Relaxed structures: P-3m1 MgCl2(0001) on I-4 InPS4(100)

9 cells of MgCl2(0001) on 2 of InPS4(100), with [11-20] along [011]; the film is strained by +4.0% and −3.5% in the plane and +0.1% along its normal. The learned potential PET-MAD placed the film on the substrate, for up to three pairs of terminations. DFT then relaxed up to 6 Å on each side of the interface, with the rest of the substrate held and the rest of the film rigid, and the same atoms of each slab alone.

The interface (72 Cl, 14 In, 36 Mg, 14 P and 56 S atoms), relaxed in r2SCAN+rVV10:
192
Lattice="5.6373 9.0581 0 -5.6373 9.0581 0 0 0 56" pbc="T T F"
S -1.844 7.943 6.544
S 3.793 7.943 6.544
S 1.341 5.667 6.698
S 1.341 14.725 6.698
P -3.051 6.724 7.701
P 2.586 6.724 7.701
In -0.456 8.206 8.546
In -0.456 17.264 8.546
S -1.564 5.721 8.857
S -1.564 14.779 8.857
S -3.822 7.907 9.255
S 1.815 7.907 9.255
S 1.068 3.353 9.359
S 1.068 12.412 9.359
S -1.405 10.263 9.618
S 4.233 10.263 9.618
P -0.011 2.244 10.699
In -2.82 4.534 10.702
In 2.818 4.534 10.702
P -0.01 11.303 10.699
S -4.306 10.203 11.774
S 1.331 10.203 11.774
S -1.091 3.345 12.055
S -1.091 12.403 12.055
S -1.728 7.874 12.176
S 3.909 7.874 12.176
S 1.47 5.713 12.434
S 1.47 14.771 12.434
In 0 0 13.524
P -2.819 6.794 13.524
P 2.819 6.794 13.524
In 0 9.058 13.524
S -1.47 5.713 14.615
S -1.47 14.771 14.615
S -3.909 7.874 14.873
S 1.728 7.874 14.873
S 1.091 3.345 14.995
S 1.091 12.403 14.995
S -1.349 10.242 15.252
S 4.289 10.242 15.252
P 0 2.264 16.343
In -2.819 4.529 16.343
In 2.819 4.529 16.343
P 0 11.323 16.343
S -4.289 10.242 17.434
S 1.349 10.242 17.434
S -1.091 3.345 17.692
S -1.091 12.403 17.692
S -1.728 7.874 17.813
S 3.909 7.874 17.813
S 1.47 5.713 18.071
S 1.47 14.771 18.071
In 0 0 19.162
P -2.819 6.794 19.162
P 2.819 6.794 19.162
In 0 9.058 19.162
S -1.47 5.713 20.253
S -1.47 14.771 20.253
S -3.902 7.893 20.512
S 1.733 7.891 20.51
S 1.073 3.431 20.675
S 1.087 12.483 20.69
S -1.326 10.247 20.895
S 4.305 10.246 20.896
P 0.008 2.276 22
In -2.798 4.579 22.045
P 0.018 11.322 22.009
In -2.795 13.615 22.032
S -4.218 10.274 23.039
S 1.425 10.259 23.054
S -1.085 3.334 23.38
S 3.85 7.88 23.387
S -1.075 12.39 23.379
S -1.786 7.982 23.456
S 1.545 5.74 23.848
S 1.584 14.827 23.88
In 0.474 8.241 24.211
In 0.449 17.312 24.152
P 3.086 6.708 24.97
P -2.566 6.808 25.023
S -1.309 14.673 25.937
S -1.297 5.795 26.05
S -3.812 8.027 26.153
S 1.933 7.967 26.151
Cl -5.053 9.757 29.245
Cl -1.286 9.75 29.23
Cl -3.17 12.788 29.235
Cl 0.589 12.789 29.238
Cl -1.29 3.72 29.255
Cl -3.168 6.736 29.288
Cl 0.588 6.742 29.273
Cl 2.468 9.767 29.261
Cl -1.29 15.826 29.28
Mg 0.59 4.712 30.626
Mg -1.289 7.728 30.634
Mg 2.466 7.737 30.644
Mg -3.165 10.755 30.599
Mg 0.585 10.758 30.614
Mg 4.348 10.757 30.631
Mg -1.292 13.777 30.612
Mg 2.469 13.768 30.634
Mg 0.59 16.793 30.647
Cl 0.599 2.679 31.987
Cl -1.286 5.697 32.007
Cl 2.47 5.698 31.999
Cl -3.164 8.738 31.994
Cl 0.584 8.733 31.998
Cl 4.349 8.736 32.011
Cl -1.292 11.742 31.976
Cl 2.462 11.742 31.997
Cl 0.584 14.755 32.003
Cl -1.286 3.577 35.083
Cl -3.166 6.596 35.083
Cl 0.593 6.596 35.083
Cl -5.045 9.615 35.083
Cl -1.286 9.615 35.083
Cl 2.472 9.615 35.083
Cl -3.166 12.635 35.083
Cl 0.593 12.635 35.083
Cl -1.286 15.654 35.083
Mg 0.593 4.57 36.448
Mg -1.286 7.589 36.448
Mg 2.472 7.589 36.448
Mg -3.165 10.609 36.448
Mg 0.593 10.609 36.448
Mg 4.351 10.609 36.448
Mg -1.286 13.628 36.448
Mg 2.472 13.628 36.448
Mg 0.593 16.648 36.448
Cl 0.593 2.545 37.813
Cl -1.286 5.564 37.813
Cl 2.472 5.564 37.813
Cl -3.165 8.584 37.813
Cl 0.593 8.584 37.813
Cl 4.351 8.584 37.813
Cl -1.286 11.603 37.813
Cl 2.472 11.603 37.813
Cl 0.593 14.622 37.813
Cl -1.286 3.577 40.932
Cl -3.166 6.596 40.932
Cl 0.593 6.596 40.932
Cl -5.045 9.615 40.932
Cl -1.286 9.615 40.932
Cl 2.472 9.615 40.932
Cl -3.166 12.635 40.932
Cl 0.593 12.635 40.932
Cl -1.286 15.654 40.932
Mg 0.593 4.57 42.297
Mg -1.286 7.589 42.297
Mg 2.472 7.589 42.297
Mg -3.165 10.609 42.297
Mg 0.593 10.609 42.297
Mg 4.351 10.609 42.297
Mg -1.286 13.628 42.297
Mg 2.472 13.628 42.297
Mg 0.593 16.648 42.297
Cl 0.593 2.545 43.662
Cl -1.286 5.564 43.662
Cl 2.472 5.564 43.662
Cl -3.165 8.584 43.662
Cl 0.593 8.584 43.662
Cl 4.351 8.584 43.662
Cl -1.286 11.603 43.662
Cl 2.472 11.603 43.662
Cl 0.593 14.622 43.662
Cl -1.292 3.45 46.737
Cl -3.171 6.469 46.737
Cl 0.588 6.469 46.737
Cl -5.05 9.489 46.737
Cl -1.292 9.489 46.737
Cl 2.467 9.489 46.737
Cl -3.171 12.508 46.737
Cl 0.588 12.508 46.737
Cl -1.292 15.527 46.737
Mg 0.586 4.436 48.1
Mg -1.293 7.456 48.1
Mg 2.465 7.456 48.1
Mg -3.172 10.475 48.1
Mg 0.586 10.475 48.1
Mg 4.344 10.475 48.1
Mg -1.293 13.495 48.1
Mg 2.465 13.495 48.1
Mg 0.586 16.514 48.1
Cl 0.588 2.408 49.473
Cl -1.292 5.428 49.473
Cl 2.466 5.428 49.473
Cl -3.171 8.447 49.473
Cl 0.587 8.447 49.473
Cl 4.346 8.447 49.473
Cl -1.292 11.467 49.473
Cl 2.467 11.467 49.473
Cl 0.588 14.486 49.473

The strained slab of P-3m1 MgCl2(0001) alone (72 Cl and 36 Mg atoms), relaxed in r2SCAN+rVV10:
108
Lattice="5.6373 9.0581 0 -5.6373 9.0581 0 0 0 33.6" pbc="T T F"
Cl -1.279 3.743 6.696
Cl -3.155 6.762 6.697
Cl 0.602 6.763 6.694
Cl -5.037 9.781 6.695
Cl -1.279 9.781 6.695
Cl 2.48 9.783 6.694
Cl -3.157 12.8 6.695
Cl 0.601 12.801 6.696
Cl -1.277 15.82 6.696
Mg 0.599 4.734 8.07
Mg -1.281 7.753 8.067
Mg 2.478 7.754 8.069
Mg -3.159 10.772 8.07
Mg 0.6 10.772 8.07
Mg 4.358 10.772 8.07
Mg -1.28 13.792 8.07
Mg 2.479 13.792 8.072
Mg 0.6 16.812 8.072
Cl 0.602 2.701 9.434
Cl -1.278 5.72 9.435
Cl 2.479 5.721 9.433
Cl -3.156 8.74 9.434
Cl 0.601 8.739 9.434
Cl 4.36 8.74 9.435
Cl -1.278 11.758 9.434
Cl 2.481 11.76 9.435
Cl 0.601 14.779 9.435
Cl -1.274 3.581 12.516
Cl -3.153 6.6 12.516
Cl 0.605 6.6 12.516
Cl -5.032 9.619 12.516
Cl -1.274 9.619 12.516
Cl 2.485 9.619 12.516
Cl -3.153 12.639 12.516
Cl 0.605 12.639 12.516
Cl -1.274 15.658 12.516
Mg 0.606 4.574 13.882
Mg -1.273 7.593 13.882
Mg 2.485 7.593 13.882
Mg -3.152 10.613 13.882
Mg 0.606 10.613 13.882
Mg 4.364 10.613 13.882
Mg -1.273 13.632 13.882
Mg 2.485 13.632 13.882
Mg 0.606 16.651 13.882
Cl 0.606 2.549 15.246
Cl -1.273 5.568 15.246
Cl 2.485 5.568 15.246
Cl -3.152 8.588 15.246
Cl 0.606 8.588 15.246
Cl 4.364 8.588 15.246
Cl -1.273 11.607 15.246
Cl 2.485 11.607 15.246
Cl 0.606 14.626 15.246
Cl -1.274 3.581 18.365
Cl -3.153 6.6 18.365
Cl 0.605 6.6 18.365
Cl -5.032 9.619 18.365
Cl -1.274 9.619 18.365
Cl 2.485 9.619 18.365
Cl -3.153 12.639 18.365
Cl 0.605 12.639 18.365
Cl -1.274 15.658 18.365
Mg 0.606 4.574 19.731
Mg -1.273 7.593 19.731
Mg 2.485 7.593 19.731
Mg -3.152 10.613 19.731
Mg 0.606 10.613 19.731
Mg 4.364 10.613 19.731
Mg -1.273 13.632 19.731
Mg 2.485 13.632 19.731
Mg 0.606 16.651 19.731
Cl 0.606 2.549 21.095
Cl -1.273 5.568 21.095
Cl 2.485 5.568 21.095
Cl -3.152 8.588 21.095
Cl 0.606 8.588 21.095
Cl 4.364 8.588 21.095
Cl -1.273 11.607 21.095
Cl 2.485 11.607 21.095
Cl 0.606 14.626 21.095
Cl -1.279 3.454 24.17
Cl -3.158 6.473 24.17
Cl 0.6 6.473 24.17
Cl -5.037 9.493 24.17
Cl -1.279 9.493 24.17
Cl 2.48 9.493 24.17
Cl -3.158 12.512 24.17
Cl 0.6 12.512 24.17
Cl -1.279 15.531 24.17
Mg 0.599 4.441 25.533
Mg -1.28 7.46 25.533
Mg 2.478 7.46 25.533
Mg -3.159 10.479 25.533
Mg 0.599 10.479 25.533
Mg 4.357 10.479 25.533
Mg -1.28 13.499 25.533
Mg 2.478 13.499 25.533
Mg 0.599 16.518 25.533
Cl 0.6 2.412 26.906
Cl -1.279 5.432 26.906
Cl 2.479 5.432 26.906
Cl -3.158 8.451 26.906
Cl 0.6 8.451 26.906
Cl 4.358 8.451 26.906
Cl -1.279 11.471 26.906
Cl 2.479 11.471 26.906
Cl 0.6 14.49 26.906
